Relaxed structures from a DFT study of gaseous CF3NF2; name: pentafluoromethylamine

They can include metastable forms and fragments. An ion may have rearranged or come apart. Learned potentials proposed many of the starting structures.

The neutral form of the molecule with SMILES FC(F)(F)N(F)F (1 C, 5 F and 1 N atoms, singlet), relaxed in ωB97X-D3(BJ):
7
pbc="F F F"
F -0.518 -0.41 1.308
C -0.586 0.019 0.059
F -1.284 -0.836 -0.671
F -1.149 1.215 0.025
N 0.753 0.149 -0.585
F 1.325 -1.09 -0.414
F 1.46 0.953 0.279

The cation of the molecule with SMILES FC(F)(F)N(F)F (1 C, 5 F and 1 N atoms, charge +1, doublet), relaxed in ωB97X-D3(BJ):
7
pbc="F F F"
F -0.647 -0.223 1.403
C -0.777 0.127 0.177
F -1.45 -0.678 -0.55
F -0.991 1.37 -0.016
N 0.831 -0.067 -0.453
F 1.295 -1.265 -0.545
F 1.738 0.737 -0.017

The anion of the molecule with SMILES FC(F)(F)N(F)F (1 C, 5 F and 1 N atoms, charge -1, doublet), relaxed in ωB97X-D3(BJ):
7
pbc="F F F"
F -0.482 -0.139 1.314
C -0.473 0.238 0.029
F -1.468 -0.381 -0.614
F -0.821 1.576 0.062
N 0.728 0.054 -0.708
F 0.81 -1.971 -0.207
F 1.706 0.623 0.125

The neutral form of the molecule with SMILES F[C](F)N(F)F (1 C, 4 F and 1 N atoms, doublet), relaxed in ωB97X-D3(BJ):
6
pbc="F F F"
F 1.302 1.107 0.077
C 0.65 -0.019 0.263
F 1.332 -1.065 -0.149
N -0.651 0.035 -0.408
F -1.302 -1.107 -0.009
F -1.33 1.048 0.226

The cation of the molecule with SMILES F[C](F)N(F)F (1 C, 4 F and 1 N atoms, charge +1, singlet), relaxed in ωB97X-D3(BJ):
6
pbc="F F F"
F 1.309 1.075 0.115
C 0.673 -0.002 -0.01
F 1.298 -1.085 -0.153
N -0.622 0.002 0.01
F -1.335 -1.085 -0.119
F -1.323 1.095 0.157

The anion of the molecule with SMILES F[C](F)N(F)F (1 C, 4 F and 1 N atoms, charge -1, singlet), relaxed in ωB97X-D3(BJ):
6
pbc="F F F"
F 1.23 1.093 -0.09
C 0.232 0.182 0.087
F 0.836 -0.893 0.765
N -0.344 -0.055 -1.106
F -1.389 -1.037 -0.776
F -0.564 0.71 1.12
